Rb2LiAuH6 (I4/mmm)

Rb2LiAuH6 was derived from Rb2AgAuH6 (I4/mmm; itself a constructed crystal) by replacing Ag by Li.

How was it computed?
We optimised the atoms and lattice with plane-wave PBEsol in VASP, keeping the symmetry. We then ran the hybrid HSE06 (VASP) on the result. For comparison we relaxed it with the machine-learned potential PET-MAD-S 1.6 and r2SCAN (GPAW).

Computing times, on virtual CPUs of a shared Intel Xeon server
Method | k-points | One run
PBEsol (VASP) | 7×7×7 | not given
r2SCAN (GPAW) | 7×7×7 | 3 min on 4 CPUs
TASK (VASP) | 7×7×7 | not given
HSE06 (VASP) | 6×6×6 | not given
PET-MAD-S 1.6 | n/a | under 1 s on 1 CPU
One run is the wall time to compute the 10-atom cell from scratch, at fixed geometry with those k-points, plus any analysis of its bands, orbitals and charges, which differs between methods. HSE06 (VASP) takes its exact exchange from every second k-point along each axis.

The HSE06 k-mesh misses a band edge, which was reached by a step of 0.13 eV along the PBEsol bands.

Where are the atoms?
data_Rb2LiAuH6
_symmetry_space_group_name_H-M 'I4/mmm'
_symmetry_Int_Tables_number 139
_cell_length_a 5.617
_cell_length_b 5.617
_cell_length_c 9.685
_cell_angle_alpha 90
_cell_angle_beta 90
_cell_angle_gamma 90
loop_
_atom_site_label
_atom_site_fract_x
_atom_site_fract_y
_atom_site_fract_z
H1 0 0 0.1845
H2 0.293 0.293 0
Rb1 0 0.5 0.25
Li1 0 0 0
Au1 0 0 0.5

Li has 6 H at 1.79 to 2.33 Å.

What does the calculation predict?
Property | PBEsol | HSE06 | PET-MAD-S 1.6 | r2SCAN
Band gap (eV) | 2.24 | 3.33 | n/a | 2.82
Formation energy (eV/atom) | −0.191 | n/a | −0.171 | −0.215
Volume per atom (Å³) | 15.28 | n/a | 15.84 | 15.99
Bulk modulus (GPa) | 16 | n/a | 16 | 15
Shear modulus (GPa) | 12 | n/a | 14 | 12
Debye temperature from elasticity (K) | 224 | n/a | 241 | 224

In PBEsol the gap is indirect; the valence edge is mainly H s; the conduction edge is mainly Au d and H s.

What is known of its stability?
At 0 K, PET-MAD-S 1.6 finds no imaginary vibration in a supercell of 80 atoms.